Relaxed surfaces of HfTa3C2 (P-3m1)

Miller indices refer to the conventional cell with roughly a = 6.2 Å, c = 5.0 Å. A slab's termination, or an adsorbate's site, needn't be the most stable one. Unless it was free, the lattice is the bulk crystal's, which may come from another functional.

A (20-21) slab (20 C, 10 Hf and 30 Ta atoms), relaxed in LDA:
60
Lattice="6.2094 0 0 3.1047 11.2935 0 0 0 24.8821" pbc="T T F"
Hf 3.105 0.299 7.516
C 3.105 4.407 7.64
C 4.659 10.038 7.649
C 7.759 10.038 7.649
Ta 6.209 0.171 7.664
C 6.209 4.39 7.651
Ta 4.683 5.857 7.69
Ta 7.736 5.857 7.69
Hf 3.105 8.462 7.842
Ta 1.561 2.95 7.987
Ta 4.648 2.95 7.987
Ta 6.209 8.576 7.976
Ta 6.209 4.591 9.913
Ta 4.667 10.26 9.885
Ta 7.752 10.26 9.885
Hf 3.105 4.693 9.973
C 1.553 3.084 10.097
C 4.657 3.084 10.097
C 3.105 8.749 10.057
C 6.209 8.744 10.086
Hf 6.209 1.485 10.248
Ta 3.105 1.563 10.267
Ta 4.653 7.247 10.275
Ta 7.766 7.247 10.275
Ta 1.56 3.304 12.241
Ta 4.65 3.304 12.241
Ta 6.209 8.952 12.22
Hf 3.105 9.055 12.285
C 3.105 1.806 12.441
C 6.209 1.806 12.441
C 4.657 7.453 12.441
C 7.762 7.453 12.441
Ta 1.56 0.308 12.641
Ta 4.65 0.308 12.641
Hf 6.209 5.85 12.597
Ta 3.105 5.954 12.662
Ta 3.105 2.049 14.615
Hf 6.209 2.126 14.634
Ta 4.662 7.658 14.607
Ta 7.757 7.658 14.607
C 1.553 0.528 14.785
C 4.657 0.528 14.785
C 3.105 6.161 14.796
C 6.209 6.156 14.825
Hf 6.209 10.212 14.91
Ta 1.563 4.645 14.997
Ta 4.647 4.645 14.997
Ta 3.105 10.314 14.969
Ta 1.561 0.661 16.895
Ta 4.648 0.661 16.895
Ta 3.105 6.329 16.906
Hf 6.209 6.444 17.041
Ta 6.209 3.441 17.218
C 1.555 4.868 17.233
C 4.655 4.868 17.233
Ta 4.631 9.048 17.192
Ta 7.787 9.048 17.192
C 3.105 10.515 17.231
C 6.209 10.499 17.242
Hf 3.105 3.313 17.366

A (0001) slab (12 C, 6 Hf and 18 Ta atoms), relaxed in LDA:
36
Lattice="6.2094 0 0 -3.1047 5.3775 0 0 0 27.6197" pbc="T T F"
Hf 3.105 1.793 7.464
Ta 0 1.813 7.679
Ta -1.535 4.471 7.679
Ta 1.535 4.471 7.679
C 0 0 8.832
C 3.105 0.008 8.83
C 1.56 2.685 8.83
C 4.65 2.685 8.83
Ta 1.551 0.895 10.034
Ta 4.659 0.895 10.034
Ta 3.105 3.587 10.034
Hf 0 3.585 10.192
Hf 3.105 1.793 12.456
Ta 0 1.791 12.602
Ta -1.554 4.482 12.602
Ta 1.554 4.482 12.602
C 0 0 13.81
C 3.105 0 13.81
C -1.552 2.689 13.81
C 1.552 2.689 13.81
Ta 1.551 0.896 15.017
Ta 4.658 0.896 15.017
Ta 3.105 3.586 15.017
Hf 0 3.585 15.163
Hf 3.105 1.793 17.428
Ta 0 1.791 17.585
Ta -1.554 4.482 17.585
Ta 1.554 4.482 17.585
C 0 0 18.787
C -1.545 2.693 18.789
C 1.545 2.693 18.789
C 0 5.369 18.789
Ta 1.57 0.907 19.941
Ta 4.639 0.907 19.941
Ta 3.105 3.564 19.941
Hf 0 3.585 20.156

A (11-22) slab (24 C, 12 Hf and 36 Ta atoms), relaxed in LDA with the first 24 atoms held:
72
Lattice="7.9507 0 0 0 10.7551 0 0 0 25.766" pbc="T T F"
Ta 6.963 1.788 11.44
Hf 2.938 8.963 11.378
C 4.99 2.689 11.458
Ta 3.017 3.589 11.477
Hf 7.042 7.17 11.539
C 4.99 8.066 11.458
C 3.778 0 12.428
Ta 1.802 0.894 12.449
Ta 5.747 4.483 12.412
C 3.778 5.378 12.428
Ta 1.808 6.272 12.444
Ta 5.753 9.861 12.407
Hf 0.513 3.585 13.317
C 2.565 2.689 13.397
Ta 4.538 7.166 13.379
C 2.565 8.066 13.397
Ta 0.592 8.967 13.416
Hf 4.617 1.793 13.478
Ta 3.329 4.483 14.346
C 1.353 0 14.367
Ta 7.334 0.894 14.383
C 1.353 5.378 14.367
Ta 7.328 6.272 14.388
Ta 3.323 9.861 14.351
Hf 7.888 8.961 7.613
C 1.988 2.89 7.693
Ta 0.052 3.579 7.749
Hf 3.85 7.251 7.732
C 1.966 8.24 7.688
Ta 3.744 1.823 7.858
C 0.655 5.359 8.545
Ta 2.649 9.95 8.63
C 0.635 10.718 8.556
Ta 6.643 0.859 8.659
Ta 2.633 4.571 8.749
Ta 6.652 6.261 8.683
Hf 5.364 3.585 9.428
Ta 1.419 7.139 9.434
C 7.395 2.667 9.525
C 7.416 8.054 9.512
Ta 5.416 8.949 9.521
Hf 1.459 1.751 9.562
Ta 4.224 0.906 10.503
Ta 0.21 4.447 10.531
C 6.202 5.37 10.513
Ta 4.224 6.279 10.488
C 6.196 10.747 10.514
Ta 0.211 9.827 10.555
Hf 6.064 9.001 15.198
Ta 2.109 1.795 15.326
C 0.133 2.698 15.328
Ta 6.116 3.644 15.295
C 0.149 8.063 15.311
Hf 2.184 7.167 15.377
C 6.91 0.032 16.303
Ta 0.924 4.508 16.297
C 6.899 5.406 16.279
Ta 0.932 9.863 16.316
Ta 4.958 0.951 16.385
Ta 4.925 6.289 16.352
Ta 3.697 8.865 17.133
Hf 3.607 3.473 17.196
Ta 7.646 7.215 17.159
Hf 7.724 1.841 17.308
C 5.71 2.743 17.286
C 5.689 8.072 17.267
Ta 2.579 0.69 17.903
Ta 2.574 6.182 17.992
Ta 6.313 4.521 18.079
Ta 6.346 9.823 18.051
C 4.411 10.547 18.13
C 4.389 5.247 18.161

A (10-12) slab (20 C, 10 Hf and 30 Ta atoms), relaxed in LDA with the first 24 atoms held:
60
Lattice="6.2094 0 0 0 11.846 0 0 0 26.7189" pbc="T T F"
Ta 3.105 7.932 11.327
Hf 0 7.981 11.444
C 0 4.163 11.726
C 3.105 4.163 11.726
Hf 0 0.344 12.008
Ta 3.105 0.394 12.125
Ta 1.549 5.485 12.457
Ta 4.661 5.485 12.457
C 1.552 1.722 12.853
C 4.657 1.722 12.853
Ta 1.556 9.804 13.249
Ta 4.653 9.804 13.249
Ta 0 3.05 13.581
Hf 3.105 3.099 13.698
C 0 11.127 13.98
C 3.105 11.127 13.98
Hf 3.105 7.308 14.262
Ta 0 7.357 14.379
Ta 1.556 0.603 14.711
Ta 4.653 0.603 14.711
C 1.552 8.685 15.107
C 4.657 8.685 15.107
Ta 1.549 4.922 15.504
Ta 4.661 4.922 15.504
Hf 0 10.139 7.585
Ta 3.105 10.212 7.779
C 1.556 11.55 8.33
C 4.653 11.55 8.33
Ta 1.544 7.769 8.816
Ta 4.665 7.769 8.816
Hf 3.105 1.072 9.134
Ta 0 0.874 9.162
C 0 9.069 9.497
C 3.105 9.052 9.525
Hf 3.105 5.177 9.738
Ta 0 5.308 9.916
Ta 1.565 10.377 10.243
Ta 4.645 10.377 10.243
C 1.559 6.586 10.594
C 4.65 6.586 10.594
Ta 1.558 2.833 11.027
Ta 4.651 2.833 11.027
Ta 3.105 10.019 15.855
Hf 0 10.058 15.936
C 0 6.267 16.236
C 3.105 6.256 16.241
Hf 0 2.437 16.477
Ta 3.105 2.503 16.604
Ta 1.57 7.586 16.907
Ta 4.639 7.586 16.907
C 1.559 3.818 17.337
C 4.651 3.818 17.337
Ta 1.597 0.093 17.606
Ta 4.613 0.093 17.606
Ta 0 5.073 18.019
Hf 3.105 5.184 18.204
C 0 1.24 18.491
C 3.105 1.275 18.494
Ta 1.529 2.616 19.046
Ta 4.68 2.616 19.046

A (10-11) slab (12 C, 6 Hf and 18 Ta atoms), relaxed in LDA with the first 12 atoms held:
36
Lattice="6.2094 0 0 3.1047 7.3194 0 0 0 24.7879" pbc="T T F"
Ta 4.661 5.254 11.148
Ta 7.758 5.254 11.148
C 3.105 6.737 11.436
C 6.209 6.737 11.436
Ta 1.556 0.901 11.724
Ta 4.653 0.901 11.724
Hf 6.209 3.191 12.881
Ta 3.105 3.274 12.977
C 4.657 4.762 13.26
C 7.762 4.762 13.26
Ta 6.209 6.249 13.544
Hf 3.105 6.332 13.64
Ta 1.578 1.942 7.65
Ta 4.631 1.942 7.65
C 3.105 3.431 7.747
C 6.209 3.389 7.753
Ta 4.702 4.803 8.238
Ta 7.717 4.803 8.238
Hf 3.105 7.143 9.249
Ta 6.209 7.219 9.308
C 1.548 1.385 9.644
C 4.662 1.385 9.644
Ta 6.209 2.865 9.944
Hf 3.105 2.954 10.036
Ta 1.561 1.299 14.758
Ta 4.648 1.299 14.758
C 3.105 2.787 15.038
C 6.209 2.772 15.063
Ta 4.663 4.265 15.344
Ta 7.756 4.265 15.344
Ta 3.105 6.756 16.5
Hf 6.209 6.567 16.603
C 1.559 0.811 16.956
C 4.651 0.811 16.956
Ta 3.105 2.255 17.052
Hf 6.209 2.402 17.204

A (21-32) slab (28 C, 14 Hf and 42 Ta atoms), relaxed in LDA with the first 32 atoms held:
84
Lattice="7.9507 0 0 1.7484 13.26 0 0 0 25.7778" pbc="T T F"
C 4.173 5.671 10.92
C 9.023 12.301 10.92
Hf 5.013 3.603 11.117
Ta 1.832 10.294 11.195
Ta 2.197 4.933 11.426
Ta 7.053 11.566 11.43
C 2.961 2.923 11.706
C 7.81 9.553 11.706
Ta 3.724 0.912 11.987
Ta 8.568 7.54 11.983
Ta 5.838 8.812 12.218
Hf 0.909 2.243 12.296
C 1.748 0.175 12.493
C 6.598 6.805 12.493
Hf 4.336 11.367 12.69
Ta 7.358 4.799 12.767
Ta 4.628 6.07 13.003
Ta 9.472 12.698 12.999
C 5.386 4.057 13.279
C 2.284 10.687 13.279
Ta 6.143 2.044 13.556
Ta 3.048 8.677 13.56
Ta 3.413 3.316 13.791
Hf 8.183 10.007 13.869
C 4.173 1.309 14.066
C 1.072 7.939 14.066
Hf 1.912 5.871 14.262
Ta 6.682 12.563 14.34
Ta 2.203 0.575 14.575
Ta 7.047 7.202 14.571
C 7.81 5.191 14.852
C 4.709 11.821 14.852
Hf 6.486 5.381 7.686
C 7.039 3.342 7.849
C 3.913 9.931 7.851
Ta 3.281 11.889 7.859
Hf 8.02 1.389 8.023
Ta 4.741 8.02 8.188
Ta 5.263 2.605 8.419
C 6.046 0.639 8.499
C 2.86 7.248 8.503
Ta 2.112 9.245 8.477
Ta 3.715 5.313 8.897
Ta 8.596 11.927 8.889
Hf 5.77 13.17 9.097
Ta 0.975 6.48 9.203
C 1.783 4.521 9.3
C 6.639 11.173 9.318
Hf 7.389 9.116 9.547
Ta 2.508 2.551 9.671
Ta 7.77 3.794 9.814
Ta 4.685 10.422 9.825
C 0.522 1.777 10.115
C 5.384 8.405 10.141
Ta 6.164 6.403 10.396
Ta 3.053 13.054 10.405
Ta 6.49 1.052 10.691
Hf 3.336 7.737 10.771
Ta 0.616 3.174 15.075
Ta 5.481 9.785 15.083
Hf 5.748 4.504 15.416
Ta 2.733 11.085 15.375
C 6.597 2.46 15.633
C 3.511 9.09 15.618
Hf 7.371 0.4 15.853
Ta 4.24 7.077 15.96
Ta 4.625 1.686 16.121
Ta 1.551 8.294 16.105
C 7.094 12.952 16.439
C 2.259 6.314 16.479
Ta 3.043 4.338 16.631
Ta 7.897 10.996 16.645
Ta 8.254 5.546 16.867
Hf 5.103 12.237 17.005
C 5.96 10.215 17.243
Ta 1.912 1.627 17.256
C 1.132 3.596 17.252
Hf 6.854 8.217 17.412
Ta 7.204 2.802 17.607
Ta 4.085 9.42 17.613
C 0.119 0.899 17.936
Ta 2.346 12.151 17.949
Ta 5.482 5.567 18
C 4.914 7.519 17.969

A (21-32) slab (28 C, 14 Hf and 42 Ta atoms), relaxed in LDA with the first 30 atoms held:
84
Lattice="7.9507 0 0 1.7484 13.26 0 0 0 26.0129" pbc="T T F"
C 1.748 4.537 11.155
C 6.598 11.167 11.155
Ta 2.509 2.53 11.43
Hf 7.437 9.099 11.352
Ta 7.729 3.802 11.665
Ta 4.622 10.429 11.661
C 0.536 1.789 11.942
C 5.386 8.419 11.942
Ta 6.149 6.408 12.222
Ta 3.042 13.036 12.218
Ta 6.514 1.047 12.453
Hf 3.334 7.739 12.531
C 4.173 5.671 12.728
C 9.023 12.301 12.728
Hf 5.013 3.603 12.925
Ta 1.832 10.294 13.003
Ta 2.197 4.933 13.234
Ta 7.053 11.566 13.238
C 2.961 2.923 13.514
C 7.81 9.553 13.514
Ta 3.724 0.912 13.795
Ta 8.568 7.54 13.791
Ta 5.838 8.812 14.026
Hf 0.909 2.243 14.104
C 1.748 0.175 14.301
C 6.598 6.805 14.301
Hf 4.336 11.367 14.498
Ta 7.358 4.799 14.575
Ta 4.628 6.07 14.81
Ta 9.472 12.698 14.807
Ta 6.688 2.873 7.695
Hf 8.917 10.91 7.924
C 4.769 2.203 7.98
Ta 4.01 4.169 8.103
C 1.514 8.853 8.079
Hf 2.492 6.906 8.258
Ta 5.513 0.263 8.434
Ta 2.913 1.55 8.658
Ta 7.689 8.121 8.652
C 5.309 12.763 8.724
C 8.467 6.16 8.751
Ta 1.312 4.168 9.093
Ta 6.155 10.822 9.127
Hf 6.422 5.416 9.306
Ta 3.423 11.988 9.43
C 4.214 10.032 9.53
C 7.298 3.396 9.606
Hf 8.101 1.313 9.767
Ta 4.931 8.059 9.906
Ta 2.244 9.306 10.047
Ta 5.323 2.659 10.149
C 6.059 0.629 10.417
C 2.946 7.283 10.355
Ta 8.6 11.883 10.637
Ta 3.717 5.291 10.653
Ta 0.968 6.554 10.929
Hf 5.749 13.232 10.99
C 5.396 4.055 15.085
C 2.287 10.695 15.061
Ta 6.143 2.025 15.32
Ta 3.041 8.677 15.301
Ta 3.421 3.3 15.566
Hf 8.178 9.993 15.64
C 4.17 1.312 15.845
C 1.094 7.921 15.894
Ta 6.672 12.58 16.175
Ta 2.223 0.528 16.325
Hf 1.915 5.856 16.256
Ta 7.072 7.171 16.357
C 7.786 5.158 16.713
C 4.694 11.826 16.705
Ta 0.525 3.183 16.831
Ta 5.481 9.873 16.855
Ta 2.732 11.099 17.076
Hf 5.764 4.523 17.201
C 6.594 2.475 17.487
Ta 4.328 7.243 17.493
C 3.543 9.175 17.454
Hf 7.522 0.469 17.644
Ta 4.739 1.626 17.834
Ta 1.649 8.41 17.864
C 2.567 6.67 18.189
Ta 7.916 11.092 18.204
C 7.319 13.045 18.187

A (10-10) slab (8 C, 4 Hf and 12 Ta atoms), relaxed in LDA with the first 8 atoms held:
24
Lattice="4.9655 0 0 0 6.2094 0 0 0 24.861" pbc="T T F"
C 0 1.552 11.083
C 0 4.657 11.083
Ta 3.748 0 11.983
Hf 3.621 3.105 11.979
Ta 1.217 1.549 12.878
Ta 1.217 4.661 12.878
C 0 0 13.772
C 0 3.105 13.772
Ta 1.35 1.58 7.773
Ta 1.35 4.629 7.773
C 0.084 0 8.296
C 0.049 3.105 8.317
Ta 3.848 1.553 9.223
Ta 3.848 4.656 9.223
Hf 1.377 0 10.224
Ta 1.256 3.105 10.227
Ta 3.715 1.55 14.65
Ta 3.715 4.659 14.65
Ta 1.152 0 15.573
Hf 1.291 3.105 15.62
C 4.959 1.522 16.539
C 4.959 4.687 16.539
Ta 3.771 3.105 17.069
Hf 3.636 0 17.262

A (11-21) slab (32 C, 16 Hf and 48 Ta atoms), relaxed in LDA:
96
Lattice="10.7551 0 0 0 11.7125 0 0 0 25.53" pbc="T T F"
C 8.338 0.813 7.593
C 8.518 6.654 7.567
Hf 9.029 2.74 8.115
Hf 3.585 8.562 8.217
Ta 9.913 11.572 8.248
Ta 9.125 8.436 8.25
Ta 3.639 2.696 8.353
Ta 10.012 5.653 8.391
Ta 4.4 5.567 8.463
Ta 4.516 11.425 8.545
C 0.043 1.661 8.774
C 5.343 1.65 8.822
C 0.119 7.503 8.824
C 5.316 7.453 8.797
Ta 7.18 0.645 9.283
Hf 7.186 6.377 9.302
Hf 1.848 0.533 9.477
Ta 0.928 3.478 9.519
Ta 1.864 6.453 9.532
Ta 6.194 9.321 9.499
Ta 6.185 3.477 9.562
Ta 0.923 9.328 9.582
C 8.069 2.475 10.059
C 8.069 8.311 10.059
C 2.699 2.456 10.196
C 2.707 8.305 10.192
Hf 8.954 10.299 10.701
Ta 9.861 1.425 10.801
Ta 8.949 4.333 10.755
Ta 9.845 7.302 10.827
Ta 3.578 10.167 10.846
Ta 4.466 1.412 10.866
Hf 3.562 4.405 10.852
Ta 4.493 7.258 10.864
C 10.749 3.289 11.432
C 5.375 3.281 11.503
C 5.376 9.127 11.463
C 0.006 9.157 11.466
Ta 7.199 8.101 12.023
Ta 1.776 2.246 12.116
Hf 7.194 2.151 12.101
Ta 0.89 5.146 12.102
Ta 6.264 5.166 12.095
Ta 0.905 11.025 12.132
Ta 6.257 10.996 12.062
Hf 1.798 8.019 12.193
C 8.069 4.111 12.712
C 8.078 9.981 12.696
C 2.677 4.105 12.834
C 2.687 9.975 12.818
Hf 8.957 6.067 13.337
Ta 8.979 0.127 13.414
Hf 3.561 0.223 13.429
Ta 9.85 3.061 13.398
Ta 4.491 8.92 13.435
Ta 9.865 8.94 13.428
Ta 4.498 3.09 13.468
Ta 3.556 5.985 13.507
C 5.381 10.805 14.027
C 10.749 4.929 14.064
C 5.379 4.959 14.067
C 0.006 10.797 14.098
Ta 0.894 0.949 14.729
Ta 6.289 0.961 14.664
Ta 7.178 3.919 14.684
Ta 0.91 6.784 14.703
Ta 6.262 6.828 14.666
Hf 7.193 9.681 14.678
Hf 1.801 3.788 14.829
Ta 1.806 9.753 14.775
C 8.048 5.781 15.338
C 8.056 11.63 15.334
C 2.686 5.776 15.471
C 2.686 11.611 15.471
Ta 9.832 4.758 15.948
Ta 4.562 4.765 16.031
Ta 8.891 7.633 15.998
Ta 4.57 10.61 15.968
Ta 9.827 10.608 16.011
Hf 8.907 1.84 16.052
Ta 3.575 1.728 16.247
Hf 3.569 7.709 16.228
C 5.412 0.724 16.708
C 5.439 6.633 16.733
C 10.636 6.584 16.706
C 10.712 0.713 16.756
Ta 6.239 2.661 16.985
Ta 0.743 8.433 17.139
Ta 6.355 8.519 17.067
Ta 7.116 11.39 17.177
Ta 0.842 2.515 17.282
Hf 7.17 5.524 17.313
Ta 1.63 5.65 17.28
Hf 1.726 11.346 17.415
C 2.417 1.561 17.937
C 2.237 7.432 17.963

A (11-21) slab (16 C, 8 Hf and 24 Ta atoms), relaxed in LDA with the first 18 atoms held:
48
Lattice="7.9507 0 0 0.6764 7.9219 0 0 0 24.8845" pbc="T T F"
Ta 7.867 1.137 10.807
Hf 1.516 3.826 10.845
Ta 4.233 5.1 10.8
Ta 5.753 7.711 10.778
C 7.415 3.158 11.449
C 3.778 7.119 11.449
Ta 2.646 1.216 12.097
Hf 5.363 2.491 12.052
Ta 6.963 5.18 12.091
Ta 1.802 6.528 12.12
C 0.676 0.621 12.765
C 4.99 4.582 12.765
Ta 6.657 0.026 13.433
Ta 0.227 2.636 13.41
Ta 3.017 3.984 13.439
Hf 4.617 6.673 13.478
C 6.202 2.045 14.081
C 2.565 6.006 14.081
C 7.219 6.876 7.62
C 2.948 3.005 7.663
Hf 6.327 0.951 8.165
Ta 5.424 6.288 8.243
Ta 1.119 2.377 8.295
Ta 2.67 4.854 8.292
C 4.335 0.298 8.794
C 0.685 4.302 8.772
Ta 3.882 2.333 9.373
Ta 8.14 6.31 9.357
Hf 2.965 7.604 9.438
Ta 6.696 3.681 9.538
C 1.919 1.748 10.117
C 6.214 5.705 10.113
Hf 0.49 5.359 14.621
Ta 1.428 0.114 14.738
Ta 4.191 1.458 14.708
Ta 5.752 4.057 14.715
C 3.77 3.464 15.346
C 8.068 7.428 15.365
Ta 1.801 2.868 16.005
Ta 3.257 5.468 16.025
Hf 6.989 1.558 16.128
Ta 6.106 6.85 16.073
C 1.31 4.817 16.731
C 4.936 0.93 16.756
Ta 7.212 4.34 17.073
Hf 2.891 0.317 17.236
Ta 4.552 2.91 17.198
Ta 0.9 6.778 17.181

A (12-32) slab (28 C, 14 Hf and 42 Ta atoms), relaxed in LDA with the first 32 atoms held:
84
Lattice="7.9507 0 0 -1.7484 13.26 0 0 0 26.009" pbc="T T F"
Hf 6.365 0.294 10.973
Ta 1.131 1.553 11.182
Ta 4.227 8.186 11.185
C -0.536 6.15 11.432
C 2.565 12.78 11.432
Ta 2.652 4.115 11.678
Ta 5.747 10.748 11.682
Hf 0.513 12.006 11.891
Ta 5.442 5.431 11.974
C 0.676 3.403 12.218
C 3.778 10.033 12.218
Ta 3.862 1.374 12.463
Hf -0.909 8.059 12.545
Ta 6.651 2.69 12.758
Ta 1.808 9.317 12.754
C 1.889 0.655 13.005
C 4.99 7.285 13.005
Ta 0.221 5.252 13.255
Ta 3.329 11.88 13.251
Hf 2.938 6.511 13.464
Ta 6.118 13.195 13.546
C 6.202 4.537 13.791
C 1.353 11.167 13.791
Ta 4.538 9.138 14.035
Hf 1.516 2.563 14.118
Ta 4.233 3.821 14.327
Ta -0.623 10.454 14.331
C 7.415 1.789 14.577
C 2.565 8.419 14.577
Ta 5.753 6.384 14.824
Ta 0.898 13.017 14.827
Hf 5.363 1.015 15.036
C 7.737 0.162 7.624
Hf 1.491 11.186 7.942
Ta 6.271 4.596 8.065
Ta 1.056 5.938 8.214
Ta 4.23 12.61 8.17
C 4.305 4.038 8.348
C -0.492 10.606 8.411
Ta 7.48 1.88 8.604
Hf 5.463 9.811 8.738
Ta 2.596 8.549 8.837
Ta 2.401 3.283 8.897
C 5.525 1.14 9.041
C 0.648 7.727 9.094
Ta -0.967 12.459 9.189
Hf 3.874 5.912 9.317
Ta 3.58 0.359 9.643
Ta 6.664 7.019 9.666
C 5.028 11.653 9.843
C 1.892 5.027 9.897
Ta 5.06 2.964 10.045
Ta 0.206 9.565 10.073
Hf -0.153 4.222 10.366
Ta 3.03 10.901 10.391
C 3.1 2.261 10.62
C 6.186 8.906 10.624
Ta 1.444 6.835 10.962
Ta 0.567 7.736 15.044
C 3.782 5.669 15.407
C -1.06 12.298 15.363
Ta 6.954 3.639 15.616
Hf 2.16 10.349 15.659
Ta 1.82 4.987 15.943
Ta 4.915 11.624 15.929
C 4.961 2.924 16.121
C 0.105 9.536 16.162
Ta 3.308 7.575 16.328
Ta 0.195 0.91 16.375
Ta 3.027 2.099 16.685
Hf 6.058 8.683 16.822
C 1.384 6.838 16.889
C 6.193 0.175 16.967
Ta -0.396 11.331 17.128
Hf 4.531 4.729 17.262
Ta -0.539 6.054 17.27
Ta 2.476 12.706 17.32
C 2.548 3.881 17.598
C 5.654 10.636 17.655
Ta 5.772 1.979 17.79
Ta 0.902 8.584 17.865
Ta 3.69 10.125 17.954
Hf 0.553 3.304 18.051
C -0.765 7.667 18.426
